Relaxed structures from a DFT study of a Si vacancy near the interface of HfO2 on Si(001)

They can include metastable forms and reference structures, such as a clean host or a free molecule. Learned potentials proposed many of the starting structures, and made any amorphous part.

A periodic cell (H4Hf39O90Si103), relaxed in r2SCAN:
236
Lattice="10.8885 0 0 0 10.8885 0 -0.3885 -0.5417 31.6355" pbc="T T T"
O 1.327 9.379 0.161
O 1.18 4.174 0.281
Si 7.636 8.408 0.397
Si 0.147 10.501 0.393
Si 5.356 10.729 0.432
Si 2.397 3.103 0.547
Si 10.859 5.219 0.649
Si 7.437 3.209 0.732
Si 5.821 5.003 0.719
Si 2.387 8.247 0.688
Si 1.217 1.345 1.666
Si 9.317 9.513 1.699
Si 6.521 1.372 1.84
Si 3.963 4.148 1.925
Si 9.289 4.062 1.921
Si 6.681 6.826 1.896
Si 3.915 9.534 1.879
Si 1.126 6.782 1.967
Si 8.001 0.022 3.108
Si 10.713 2.64 3.135
Si 2.534 0.055 3.165
Si 5.27 8.163 3.225
Si 10.618 8.191 3.2
Si 5.206 2.702 3.277
Si 2.576 5.484 3.269
Si 8.039 5.509 3.29
Si 9.338 1.351 4.535
Si 1.174 4.058 4.517
Si 1.142 9.569 4.515
Si 6.647 9.562 4.521
Si 3.851 1.365 4.613
Si 6.613 4.111 4.568
Si 9.364 6.848 4.648
Si 3.896 6.854 4.619
Si 5.268 0.013 5.904
Si 10.684 0.014 5.916
Si 2.504 2.744 5.943
Si 7.989 2.741 5.899
Si 10.743 5.445 5.914
Si 5.257 5.471 5.945
Si 2.504 8.222 5.914
Si 7.969 8.217 5.935
Si 1.139 1.386 7.285
Si 6.612 1.391 7.27
Si 3.881 4.113 7.292
Si 9.352 4.108 7.257
Si 1.183 6.825 7.289
Si 6.614 6.856 7.29
Si 3.885 9.567 7.264
Si 9.328 9.559 7.299
Si 2.525 0.037 8.619
Si 7.96 0.036 8.648
Si 5.25 2.753 8.64
Si 10.687 2.76 8.642
Si 8.002 5.488 8.605
Si 5.234 8.215 8.633
Si 10.689 8.183 8.637
Si 2.542 5.479 8.664
Si 3.86 1.399 9.995
Si 9.315 1.41 9.994
Si 1.169 4.107 10.013
Si 6.634 4.15 9.955
Si 9.338 6.826 10.014
Si 3.905 6.859 10.01
Si 1.169 9.557 9.973
Si 6.577 9.578 10.014
Si 10.694 0.04 11.31
Si 7.969 2.804 11.333
Si 5.297 5.503 11.333
Si 7.927 8.176 11.343
Si 5.207 0.067 11.376
Si 2.514 2.741 11.389
Si 10.724 5.479 11.378
Si 2.528 8.219 11.351
Si 9.302 9.57 12.617
Si 1.124 1.36 12.742
Si 6.544 1.516 12.679
Si 3.933 4.147 12.659
Si 9.349 4.123 12.723
Si 1.217 6.842 12.731
Si 3.847 9.582 12.744
Si 6.602 6.838 12.783
Si 7.921 0.103 13.875
Si 10.66 8.213 13.966
Si 2.484 0.03 14.145
Si 10.689 2.765 14.107
Si 5.226 2.875 14.141
Si 2.667 5.491 14.072
Si 8.027 5.47 14.114
Si 5.184 8.214 14.104
Si 9.195 1.391 15.338
Si 6.511 9.763 15.252
Si 3.657 1.642 15.445
Si 1.433 3.955 15.361
Si 9.48 6.79 15.416
Si 1.103 9.456 15.434
Si 6.663 4.206 15.575
Si 3.946 6.839 15.618
O 2.51 2.785 15.883
Si 8.013 8.379 16.408
Si 10.294 -0.256 16.555
Si 0.423 5.744 16.715
Si 1.972 7.627 16.663
Si 5.263 0.316 16.766
Si 7.628 2.43 16.799
Si 5.819 5.992 16.963
O 6.796 7.434 17.179
O 9.116 9.502 17.156
O 6.447 1.362 17.275
O 10.591 0.402 18.031
H 8.312 2.929 18.017
O 4.741 10.232 17.971
H 2.135 8.049 18.073
O 0.011 5.349 18.222
O 5.735 5.774 18.585
O 2.685 2.349 18.659
Hf 5.977 7.966 19.263
O 7.751 8.864 19.265
Hf 9.248 10.214 19.309
Hf 1.139 1.44 19.4
O 1.67 10.295 19.536
O 3.905 7.875 19.608
Hf 3.636 9.972 19.747
O 8.068 0.849 19.842
O 10.607 2.789 19.791
O 8.561 6.076 19.837
O 5.924 2.923 20.025
Hf 10.122 4.788 19.974
Hf 3.854 3.063 20.208
O 10.146 8.675 20.228
O 4.261 0.963 20.352
Hf 6.83 4.863 20.484
O 8.51 3.694 20.64
O 2.483 4.529 20.578
O 5.542 9.646 20.572
O 10.466 0.3 20.802
Hf 6.266 0.879 20.81
O 6.566 7.091 20.866
O 4.837 5.037 21.078
O 2.009 1.913 21.181
Hf 3.318 6.547 21.177
Hf 8.502 7.792 21.2
Hf 9.263 1.941 21.385
Hf 0.827 9.533 21.485
O 0.335 5.186 21.57
O 1.502 7.575 21.574
O 2.878 9.995 21.69
O 7.712 9.783 21.824
O 7.339 1.897 22.184
O 4.014 2.861 22.317
O 4.423 7.649 22.328
Hf 1.673 3.734 22.356
O 9.141 6.244 22.413
O 6.921 4.849 22.515
O -0.226 2.763 22.609
O 5.318 0.373 22.695
Hf 3.272 0.839 22.687
O 10.126 8.595 22.74
Hf 5.761 9.025 22.763
O 3.051 5.421 22.971
Hf 0.178 6.681 23.003
Hf 5.021 4.472 23.24
O 7.466 7.909 23.289
O 9.201 0.737 23.412
O 0.923 10.46 23.368
O 2.05 2.121 23.725
Hf 8.665 9.706 23.72
Hf 7.851 5.949 24.031
Hf 0.214 1.398 24.129
Hf 6.841 1.432 24.108
O 0.886 4.969 24.086
O 6.003 3.186 24.423
O 1.628 7.665 24.353
O 6.776 10.293 24.417
O 3.296 -0.313 24.47
O 5.748 5.953 24.52
O 5.019 8.561 24.742
O 9.948 6.601 24.839
Hf 2.636 5.957 24.975
O 3.677 4.192 25.101
O 8.566 4.368 25.229
Hf 1.656 9.534 25.253
O 5.174 1.266 25.593
O 0.258 2.807 25.562
O 8.943 9.571 25.701
O 8.037 1.471 25.787
Hf 10.533 4.751 25.785
O 0.764 0.359 25.852
O 7.676 6.987 25.865
Hf 4.764 10.228 25.888
Hf 5.706 7.223 26.102
Hf 4.414 2.938 26.396
O 3.681 6.816 26.493
O 1.429 5.616 26.566
Hf 9.438 7.726 26.581
O 0.384 8.64 26.763
O 3.068 9.459 26.799
Hf 7.817 3.255 26.869
O 5.951 4.149 26.901
O 6.25 9.174 27.04
Hf 8.029 -0.168 27.302
Hf 0.503 1.791 27.386
O 2.539 2.659 27.35
O 9.793 3.346 27.383
O 9.916 5.949 27.521
O 4.504 0.31 27.939
O 9.835 0.459 27.875
O 7.11 1.669 28.018
Hf 2.341 6.654 28.124
O 6.137 6.708 28.117
O 8.908 8.859 28.215
O 1.446 0.193 28.588
O 3.691 5.28 28.679
Hf -0.056 9.688 28.701
O 4.752 2.932 28.789
O 7.836 4.298 28.752
Hf 3.14 9.911 28.816
Hf 5.868 4.866 28.882
Hf 10.118 4.601 29.035
O 1.665 8.441 29.029
O 0.561 2.958 29.109
O 6.955 -0.467 29.189
Hf 2.536 3.607 29.153
O 1.22 5.354 29.199
Hf 6.388 8.46 29.172
Hf 5.649 1.14 29.276
O 4.411 8.436 29.26
O 7.5 7.373 30.514
O 10.188 10.234 30.511
O 4.428 -0.028 30.648
O 2.788 2.449 30.763
O 5.367 4.89 30.798
H 7.264 2.325 30.891
O 9.768 5.142 30.912
H 2.657 7.019 31.179
O 6.091 9.043 31.605

A periodic cell (H4Hf39O90Si103, charge -1, net moment 1 μB), relaxed in r2SCAN:
236
Lattice="10.8885 0 0 0 10.8885 0 -0.3885 -0.5417 31.6355" pbc="T T T"
O 1.253 9.324 0.155
O 1.12 4.129 0.293
Si 7.587 8.394 0.406
Si 0.113 10.488 0.38
Si 5.311 10.721 0.418
Si 2.359 3.084 0.551
Si 10.814 5.196 0.642
Si 5.776 4.988 0.715
Si 2.329 8.217 0.704
Si 7.374 3.182 0.757
Si 1.172 1.32 1.677
Si 9.267 9.502 1.696
Si 6.452 1.347 1.862
Si 9.231 4.049 1.924
Si 3.91 4.134 1.935
Si 6.619 6.808 1.906
Si 3.856 9.523 1.878
Si 1.066 6.752 1.984
Si 7.933 -0.013 3.122
Si 10.645 2.61 3.142
Si 2.467 0.023 3.188
Si 5.195 8.135 3.235
Si 10.546 8.162 3.211
Si 5.128 2.674 3.3
Si 2.505 5.448 3.291
Si 7.964 5.478 3.309
Si 1.095 4.022 4.54
Si 1.065 9.534 4.539
Si 6.572 9.526 4.541
Si 3.77 1.336 4.648
Si 9.263 1.321 4.551
Si 6.534 4.077 4.597
Si 3.819 6.822 4.641
Si 9.286 6.82 4.669
Si 5.184 -0.034 5.931
Si 10.593 -0.027 5.942
Si 7.903 2.694 5.927
Si 10.655 5.404 5.941
Si 2.417 8.176 5.943
Si 2.407 2.707 5.984
Si 5.164 5.428 5.98
Si 7.88 8.176 5.969
Si 1.034 1.343 7.326
Si 6.519 1.342 7.305
Si 3.778 4.076 7.344
Si 9.257 4.063 7.289
Si 1.09 6.78 7.324
Si 6.518 6.812 7.326
Si 3.798 9.515 7.298
Si 9.234 9.522 7.341
Si 2.431 -0.013 8.645
Si 7.894 5.43 8.639
Si 7.848 -0.019 8.703
Si 5.142 2.691 8.678
Si 10.565 2.705 8.694
Si 2.431 5.442 8.733
Si 10.591 8.133 8.675
Si 5.129 8.151 8.686
Si 3.759 1.327 10.048
Si 6.514 4.092 9.993
Si 9.228 6.769 10.042
Si 1.088 9.504 10.002
Si 9.174 1.369 10.066
Si 1.05 4.046 10.067
Si 3.802 6.811 10.101
Si 6.458 9.515 10.076
Si 10.599 -0.019 11.319
Si 2.412 2.677 11.433
Si 7.778 2.744 11.423
Si 5.173 5.398 11.411
Si 10.579 5.413 11.425
Si 7.801 8.088 11.386
Si 2.435 8.211 11.443
Si 5.078 -0.015 11.466
Si 9.201 9.506 12.595
Si 1.111 6.775 12.736
Si 1.013 1.302 12.768
Si 6.301 1.481 12.809
Si 3.816 4.031 12.773
Si 9.156 4.088 12.783
Si 6.468 6.745 12.844
Si 3.728 9.567 12.932
Si 7.836 0.079 13.81
Si 10.537 8.124 13.946
Si 10.579 2.742 14.072
Si 2.536 5.426 14.105
Si 7.814 5.367 14.249
Si 5.06 8.068 14.219
Si 2.33 0.089 14.338
Si 4.901 2.709 14.437
Si 6.603 9.559 15.129
Si 9.15 1.315 15.28
Si 1.317 3.863 15.368
Si 9.407 6.675 15.402
Si 1.006 9.344 15.404
Si 6.437 4.018 15.7
Si 3.855 6.621 15.754
Si 2.833 1.921 15.937
Si 8.089 8.323 16.416
Si 10.27 10.576 16.492
Si 0.366 5.692 16.623
Si 1.896 7.547 16.651
Si 5.52 -0.037 16.785
Si 7.621 2.297 16.78
O 9.119 9.49 17.163
O 6.58 1.107 17.332
O 6.949 7.683 17.322
Si 5.11 5.105 17.374
O 2.375 1.62 17.51
O 10.587 0.385 17.949
H 8.342 2.833 17.961
O 5.092 9.828 17.997
O 4.174 3.989 18.093
H 1.972 7.947 18.079
O 0.008 5.35 18.152
O 5.91 5.825 18.635
Hf 6.061 7.989 19.087
Hf 1.159 1.365 19.189
Hf 9.306 10.213 19.274
O 7.824 8.937 19.413
O 1.773 10.282 19.472
O -0.17 2.81 19.63
O 3.981 7.912 19.579
Hf 3.78 10.041 19.675
O 8.168 0.881 19.836
O 4.447 1.11 19.852
Hf 10.231 4.825 19.921
O 8.704 6.153 19.859
Hf 4.095 3.283 20.042
O 6.135 3.033 20.103
O 10.241 8.739 20.249
O 2.609 4.658 20.456
Hf 6.969 4.988 20.473
O 8.641 3.756 20.603
O 5.582 9.759 20.629
O 10.629 0.387 20.674
Hf 6.344 0.971 20.737
O 2.23 2.088 20.784
O 6.644 7.166 20.839
O 4.942 5.094 21.059
Hf 3.417 6.634 21.117
Hf 8.538 7.855 21.182
Hf 9.361 1.993 21.287
Hf 0.94 9.595 21.425
O 0.451 5.266 21.507
O 1.611 7.661 21.565
O 3.01 10.145 21.592
O 7.771 9.859 21.869
O 7.48 1.934 22.154
O 4.105 2.917 22.222
Hf 1.806 3.799 22.183
O 4.492 7.706 22.323
O 9.235 6.311 22.426
O -0.09 2.795 22.47
O 7.014 4.916 22.509
O 5.38 0.524 22.614
Hf 3.358 0.908 22.683
Hf 5.836 9.086 22.703
O 10.24 8.695 22.781
O 3.127 5.444 22.92
Hf 0.26 6.744 22.973
Hf 5.104 4.507 23.19
O 1.098 -0.314 23.272
O 7.532 7.959 23.288
O 9.33 0.763 23.39
O 2.12 2.226 23.574
Hf 8.73 9.75 23.706
Hf 0.305 1.471 24.042
Hf 6.915 1.496 24.049
O 0.951 5.031 24.042
Hf 7.926 6.003 24.015
O 1.722 7.713 24.334
O 3.403 -0.238 24.425
O 6.107 3.242 24.375
O 6.771 10.363 24.394
O 5.802 5.985 24.502
O 5.072 8.591 24.729
O 10.027 6.655 24.833
Hf 2.704 5.972 24.925
O 3.744 4.207 25.073
O 8.634 4.411 25.21
Hf 1.744 9.584 25.207
O 0.337 2.854 25.503
O 5.219 1.342 25.565
Hf -0.282 4.798 25.744
O 8.932 9.601 25.702
O 0.838 0.415 25.773
O 8.083 1.498 25.763
Hf 4.878 10.278 25.841
O 7.735 7.014 25.865
Hf 5.754 7.25 26.07
Hf 4.45 2.971 26.399
O 1.5 5.639 26.538
O 3.739 6.831 26.471
Hf 9.499 7.762 26.557
O 0.429 8.727 26.7
O 3.143 9.503 26.736
Hf 7.873 3.275 26.826
O 6.003 4.158 26.9
O 6.309 9.199 27.036
Hf 8.084 -0.152 27.299
Hf 0.553 1.821 27.328
O 2.583 2.678 27.336
O 9.854 3.371 27.336
O 9.988 5.985 27.505
O 9.901 0.485 27.836
O 4.578 0.327 27.91
O 7.172 1.686 28.015
Hf 2.414 6.659 28.098
O 6.181 6.715 28.101
O 8.983 8.886 28.21
O 1.506 0.219 28.541
O 3.749 5.273 28.65
O 7.898 4.312 28.727
Hf 0 9.717 28.678
O 4.797 2.936 28.797
Hf 3.19 9.935 28.75
Hf 5.927 4.874 28.876
Hf 10.167 4.616 29.002
O 1.709 8.46 28.977
O 0.602 2.97 29.073
Hf 2.575 3.613 29.149
O 7.001 -0.466 29.196
O 1.282 5.36 29.186
O 4.426 8.429 29.214
Hf 6.401 8.466 29.152
Hf 5.71 1.149 29.266
O 7.467 7.365 30.522
O 10.221 10.268 30.489
O 4.433 -0.031 30.616
O 2.77 2.461 30.775
O 5.376 4.873 30.791
H 7.206 2.291 30.913
O 9.778 5.132 30.883
H 2.608 6.984 31.201
O 6.047 9.03 31.612

A periodic cell (H4Hf39O90Si103, charge -2), relaxed in r2SCAN:
236
Lattice="10.8885 0 0 0 10.8885 0 -0.3885 -0.5417 31.6355" pbc="T T T"
O 1.261 9.292 0.154
O 1.154 4.105 0.264
Si 7.594 8.346 0.39
Si 0.128 10.46 0.406
Si 5.31 10.673 0.426
Si 2.384 3.05 0.54
Si 7.393 3.148 0.745
Si 5.787 4.95 0.731
Si 10.849 5.162 0.661
Si 2.339 8.183 0.701
Si 1.207 1.285 1.677
Si 9.279 9.454 1.686
Si 6.482 1.299 1.84
Si 9.264 3.999 1.917
Si 3.932 4.083 1.936
Si 6.649 6.766 1.907
Si 3.875 9.471 1.882
Si 1.103 6.71 1.994
Si 10.677 2.566 3.137
Si 7.96 10.831 3.11
Si 2.499 -0.017 3.18
Si 5.226 8.089 3.233
Si 10.571 8.119 3.2
Si 5.161 2.62 3.282
Si 2.542 5.403 3.293
Si 8.002 5.433 3.297
Si 9.301 1.27 4.542
Si 1.131 3.974 4.537
Si 1.097 9.49 4.524
Si 6.607 9.482 4.533
Si 3.812 1.284 4.632
Si 6.571 4.025 4.577
Si 3.861 6.771 4.642
Si 9.325 6.772 4.659
Si 5.221 -0.075 5.914
Si 10.633 -0.076 5.928
Si 7.947 2.647 5.904
Si 10.695 5.36 5.922
Si 2.455 8.13 5.922
Si 7.924 8.127 5.945
Si 2.46 2.647 5.96
Si 5.212 5.375 5.962
Si 1.1 1.279 7.303
Si 6.569 1.292 7.282
Si 3.837 4.004 7.316
Si 9.309 4.009 7.267
Si 1.139 6.727 7.304
Si 6.578 6.754 7.302
Si 3.845 9.464 7.273
Si 9.286 9.459 7.32
Si 2.483 -0.079 8.629
Si 10.634 2.654 8.645
Si 7.957 5.382 8.617
Si 5.186 8.097 8.635
Si 7.903 -0.072 8.658
Si 5.204 2.637 8.657
Si 2.486 5.373 8.678
Si 10.641 8.073 8.655
Si 3.813 1.274 10.018
Si 9.245 1.322 9.994
Si 1.093 4.007 10.031
Si 6.576 4.052 9.972
Si 3.853 6.747 10.018
Si 9.283 6.718 10.037
Si 1.132 9.436 9.995
Si 6.517 9.457 10.027
Si 10.626 -0.066 11.279
Si 7.916 2.714 11.348
Si 5.143 -0.085 11.4
Si 2.465 2.635 11.376
Si 5.229 5.391 11.355
Si 10.644 5.364 11.418
Si 7.858 8.043 11.358
Si 2.479 8.069 11.376
Si 9.274 9.431 12.587
Si 1.052 1.265 12.696
Si 6.491 1.388 12.654
Si 3.872 4.016 12.68
Si 9.271 4.014 12.799
Si 1.208 6.656 12.769
Si 6.545 6.693 12.828
Si 3.811 9.393 12.798
Si 7.91 -0.001 13.795
Si 10.627 8.068 13.916
Si 2.407 -0.069 14.072
Si 5.132 2.686 14.123
Si 10.707 2.693 14.109
Si 2.582 5.269 14.155
Si 7.896 5.322 14.23
Si 5.127 8.002 14.201
Si 9.198 1.288 15.246
Si 6.525 9.634 15.158
Si 3.396 1.645 15.355
Si 9.411 6.724 15.393
Si 1.071 9.339 15.375
Si 1.406 3.744 15.553
Si 6.463 3.966 15.656
Si 3.878 6.566 15.73
Si 8.067 8.379 16.355
Si 10.318 10.582 16.476
Si 0.342 5.706 16.588
Si 1.919 7.523 16.617
O 4.1 0.822 16.654
Si 7.661 2.259 16.74
Si 5.51 -0.004 16.867
O 9.137 9.516 17.167
Si 5.089 5.064 17.342
O 7.016 7.67 17.334
O 6.653 1.072 17.373
H 8.387 2.826 17.909
O 10.636 0.409 17.956
H 2.06 7.966 18.032
O 4.156 3.973 18.134
O -0.024 5.387 18.149
O 5.149 9.813 18.069
O 5.89 5.809 18.618
Hf 6.035 7.981 19.021
Hf 9.222 10.241 19.228
O 7.751 8.999 19.427
Hf 0.934 1.36 19.455
O 1.757 10.338 19.512
O 3.966 7.938 19.605
O 10.607 2.88 19.688
Hf 3.77 10.062 19.698
O 8.148 0.922 19.916
O 4.396 1.155 19.863
Hf 10.186 4.914 19.913
O 8.666 6.23 19.878
Hf 4.066 3.33 20.073
O 6.097 3.071 20.158
O 10.176 8.847 20.273
O 2.569 4.699 20.495
Hf 6.919 5.045 20.486
O 8.589 3.846 20.66
O 5.524 9.83 20.704
O 10.594 0.468 20.751
Hf 6.289 1.006 20.78
O 2.176 2.14 20.824
O 6.594 7.207 20.828
O 4.9 5.141 21.081
Hf 3.398 6.671 21.134
Hf 8.469 7.914 21.202
Hf 9.253 2.088 21.365
O 0.403 5.316 21.523
Hf 0.92 9.599 21.472
O 1.57 7.692 21.583
O 2.977 10.176 21.626
O 7.712 9.905 21.906
O 7.399 1.998 22.217
Hf 1.767 3.866 22.23
O 4.055 2.961 22.262
O 9.185 6.368 22.445
O 4.454 7.742 22.359
O -0.143 2.85 22.508
O 6.961 4.956 22.541
O 5.326 0.579 22.666
Hf 3.306 0.937 22.732
Hf 5.783 9.138 22.747
O 10.21 8.743 22.807
O 3.091 5.495 22.948
Hf 0.208 6.779 22.999
Hf 5.054 4.551 23.222
O 1.073 -0.26 23.285
O 7.486 7.998 23.304
O 9.286 0.806 23.405
O 2.071 2.273 23.599
Hf 8.684 9.794 23.733
Hf 7.886 6.038 24.041
Hf 0.259 1.516 24.068
Hf 6.85 1.531 24.115
O 0.919 5.075 24.062
O 1.682 7.767 24.344
O 6.008 3.272 24.439
O 6.738 10.399 24.422
O 3.366 -0.187 24.471
O 5.773 6.025 24.534
O 5.03 8.633 24.77
O 9.995 6.689 24.855
Hf 2.671 6.037 24.958
O 3.699 4.273 25.1
O 8.606 4.445 25.242
Hf 1.704 9.622 25.249
O 0.313 2.898 25.526
O 5.201 1.358 25.634
O 8.895 9.64 25.727
O 0.791 0.454 25.788
O 8.054 1.539 25.793
Hf -0.304 4.842 25.778
O 7.711 7.059 25.881
Hf 4.825 10.303 25.907
Hf 5.734 7.29 26.105
Hf 4.457 3.036 26.403
O 3.719 6.88 26.494
O 1.475 5.707 26.567
Hf 9.472 7.799 26.586
O 0.393 8.77 26.708
O 3.09 9.545 26.775
Hf 7.871 3.306 26.879
O 6.012 4.205 26.923
O 6.271 9.224 27.072
Hf 8.059 -0.128 27.341
O 2.578 2.712 27.342
Hf 0.542 1.858 27.352
O 9.853 3.417 27.365
O 9.961 6.026 27.532
O 9.873 0.532 27.864
O 4.554 0.326 27.966
O 7.154 1.705 28.054
Hf 2.441 6.712 28.149
O 6.168 6.745 28.122
O 8.965 8.929 28.229
O 1.484 0.256 28.556
O 3.758 5.29 28.656
Hf -0.025 9.756 28.704
O 4.796 2.955 28.787
O 7.894 4.333 28.762
Hf 3.156 9.968 28.82
Hf 5.928 4.903 28.91
Hf 10.186 4.657 29.036
O 1.663 8.498 28.998
O 0.607 3.003 29.088
O 6.97 -0.454 29.225
Hf 2.584 3.632 29.162
O 1.291 5.395 29.201
O 4.335 8.375 29.174
Hf 6.333 8.481 29.203
Hf 5.693 1.172 29.311
O 7.449 7.328 30.491
O 10.227 10.27 30.517
O 4.402 -0.088 30.616
O 2.792 2.433 30.751
O 5.356 4.856 30.806
H 7.202 2.275 30.887
O 9.8 5.135 30.913
H 2.608 6.966 31.179
O 6.029 8.973 31.555

A periodic cell (H4Hf39O90Si103, charge -3, net moment 1 μB), relaxed in r2SCAN:
236
Lattice="10.8885 0 0 0 10.8885 0 -0.3885 -0.5417 31.6355" pbc="T T T"
O 1.3 9.348 0.157
O 1.16 4.151 0.286
Si 7.621 8.395 0.408
Si 0.138 10.489 0.391
Si 5.343 10.718 0.434
Si 2.386 3.091 0.559
Si 7.413 3.195 0.749
Si 5.807 4.995 0.726
Si 10.848 5.207 0.657
Si 2.367 8.23 0.705
Si 1.202 1.329 1.672
Si 9.302 9.503 1.7
Si 6.497 1.356 1.851
Si 3.945 4.139 1.933
Si 9.27 4.055 1.928
Si 6.66 6.816 1.908
Si 3.895 9.527 1.884
Si 1.106 6.767 1.983
Si 7.981 0.006 3.11
Si 10.688 2.622 3.134
Si 2.51 0.04 3.174
Si 5.242 8.148 3.229
Si 10.589 8.175 3.205
Si 5.177 2.684 3.283
Si 2.554 5.468 3.278
Si 8.014 5.496 3.299
Si 9.313 1.334 4.54
Si 1.146 4.039 4.521
Si 6.62 9.548 4.523
Si 1.112 9.553 4.521
Si 3.821 1.351 4.624
Si 6.584 4.093 4.575
Si 3.868 6.838 4.631
Si 9.335 6.837 4.66
Si 5.236 -0.004 5.897
Si 10.649 -0.004 5.913
Si 2.471 2.724 5.941
Si 7.961 2.717 5.893
Si 5.221 5.45 5.942
Si 10.712 5.426 5.906
Si 2.471 8.2 5.911
Si 7.935 8.201 5.932
Si 9.318 4.088 7.249
Si 1.103 1.367 7.281
Si 6.578 1.37 7.267
Si 3.841 4.093 7.295
Si 1.147 6.803 7.287
Si 6.577 6.838 7.281
Si 3.853 9.547 7.256
Si 9.292 9.543 7.301
Si 2.49 0.015 8.598
Si 7.919 0.016 8.64
Si 5.21 2.727 8.627
Si 10.645 2.737 8.625
Si 7.966 5.472 8.581
Si 5.191 8.185 8.615
Si 10.647 8.157 8.624
Si 2.498 5.457 8.659
Si 6.591 4.141 9.931
Si 3.821 1.366 9.983
Si 9.273 1.397 9.984
Si 1.111 4.086 10.007
Si 3.862 6.835 10.002
Si 9.292 6.802 10.004
Si 1.134 9.533 9.953
Si 6.533 9.542 9.998
Si 10.652 0.012 11.278
Si 7.925 2.804 11.306
Si 5.255 5.482 11.319
Si 7.873 8.137 11.333
Si 2.481 8.191 11.338
Si 5.157 0.014 11.357
Si 2.471 2.718 11.358
Si 10.654 5.451 11.378
Si 6.494 1.494 12.613
Si 3.883 4.121 12.633
Si 9.261 9.538 12.585
Si 1.081 1.335 12.708
Si 1.165 6.811 12.716
Si 9.255 4.129 12.752
Si 6.55 6.806 12.795
Si 3.814 9.518 12.755
Si 7.882 0.099 13.803
Si 10.593 8.17 13.949
Si 2.437 -0.005 14.11
Si 5.184 2.821 14.08
Si 10.642 2.75 14.062
Si 2.634 5.48 14.052
Si 7.894 5.428 14.197
Si 5.121 8.129 14.154
Si 6.476 9.757 15.165
Si 9.153 1.38 15.288
Si 1.388 3.935 15.311
Si 3.613 1.615 15.394
Si 9.391 6.788 15.431
Si 1.059 9.424 15.396
Si 6.424 4.165 15.619
Si 3.944 6.668 15.699
O 2.45 2.744 15.826
Si 7.993 8.478 16.406
Si 10.297 -0.223 16.521
Si 0.385 5.742 16.65
Si 1.958 7.59 16.6
Si 5.243 0.312 16.698
Si 7.562 2.428 16.711
O 9.112 9.582 17.168
O 6.441 1.316 17.256
O 6.838 7.89 17.343
Si 4.986 5.081 17.414
H 8.283 2.93 17.913
O 4.687 10.282 17.932
O 10.653 0.431 17.993
H 2.076 8.007 18.023
O 0.033 5.329 18.176
O 2.709 2.27 18.607
O 5.96 5.81 18.629
Hf 6.069 7.931 19.18
Hf 9.312 10.216 19.295
Hf 1.166 1.412 19.375
O 7.844 8.906 19.467
O 3.976 7.879 19.576
O 1.719 10.281 19.551
Hf 3.71 9.978 19.716
O 8.13 0.858 19.85
O -0.228 2.794 19.784
Hf 10.197 4.805 19.939
O 8.684 6.133 19.874
O 5.987 2.948 20.036
Hf 3.909 3.105 20.049
O 10.244 8.698 20.229
O 4.302 1.003 20.354
Hf 6.892 4.928 20.449
O 2.536 4.535 20.529
O 8.567 3.729 20.594
O 5.582 9.691 20.572
O 10.514 0.317 20.807
Hf 6.317 0.918 20.799
O 6.653 7.105 20.886
O 4.895 5.088 21.063
Hf 3.385 6.57 21.134
O 2.031 1.916 21.161
Hf 8.56 7.817 21.193
Hf 9.314 1.979 21.343
Hf 0.891 9.546 21.471
O 0.401 5.2 21.553
O 1.557 7.59 21.581
O 2.935 10.025 21.689
O 7.705 9.851 21.918
O 7.41 1.934 22.174
O 4.032 2.919 22.245
Hf 1.749 3.733 22.303
O 4.466 7.67 22.304
O 9.197 6.241 22.45
O 6.969 4.865 22.513
Hf 3.343 0.892 22.619
O -0.174 2.774 22.599
O 5.382 0.435 22.697
O 10.153 8.606 22.744
Hf 5.809 9.046 22.728
O 3.095 5.439 22.948
Hf 0.225 6.685 22.991
Hf 5.065 4.482 23.188
O 7.504 7.921 23.316
O 0.944 10.453 23.38
O 9.232 0.756 23.463
O 2.113 2.127 23.703
Hf 8.702 9.716 23.728
Hf 7.885 5.957 24.018
Hf 0.27 1.412 24.102
Hf 6.896 1.445 24.083
O 0.932 4.98 24.081
O 3.349 -0.297 24.446
O 6.035 3.187 24.387
O 1.678 7.674 24.355
O 5.77 5.95 24.517
O 6.777 10.319 24.471
O 5.054 8.551 24.73
Hf 2.68 5.958 24.95
O 10.002 6.611 24.856
O 3.704 4.188 25.083
O 8.603 4.374 25.236
Hf 1.71 9.555 25.221
O 5.21 1.292 25.599
O 0.297 2.814 25.551
O 8.943 9.569 25.722
O 0.819 0.376 25.846
O 8.057 1.478 25.81
Hf -0.313 4.761 25.774
Hf 4.827 10.24 25.842
O 7.711 6.974 25.88
Hf 5.738 7.222 26.087
Hf 4.435 2.944 26.381
O 3.72 6.807 26.491
O 1.472 5.616 26.56
Hf 9.473 7.729 26.576
O 0.409 8.667 26.745
O 3.12 9.46 26.775
Hf 7.852 3.251 26.865
O 5.979 4.131 26.907
O 6.277 9.163 27.051
Hf 8.052 -0.173 27.307
Hf 0.532 1.791 27.369
O 2.57 2.656 27.35
O 9.829 3.346 27.379
O 9.962 5.953 27.528
O 4.548 0.309 27.931
O 9.869 0.456 27.866
O 7.157 1.671 28.052
Hf 2.383 6.646 28.112
O 6.158 6.694 28.117
O 8.951 8.855 28.225
O 1.483 0.192 28.58
O 3.725 5.266 28.672
Hf -0.024 9.686 28.691
O 4.778 2.924 28.814
O 7.87 4.3 28.754
Hf 3.172 9.908 28.776
Hf 5.899 4.854 28.887
Hf 10.156 4.598 29.031
O 1.692 8.434 29.008
O 0.592 2.952 29.104
O 6.979 -0.483 29.198
Hf 2.567 3.597 29.157
O 1.261 5.346 29.2
Hf 6.393 8.448 29.169
Hf 5.68 1.132 29.282
O 4.417 8.416 29.25
O 7.492 7.361 30.523
O 10.208 10.239 30.502
O 4.439 -0.039 30.638
O 2.787 2.446 30.776
O 5.38 4.884 30.801
H 7.236 2.314 30.903
O 9.785 5.136 30.905
H 2.639 6.999 31.196
O 6.075 9.028 31.607
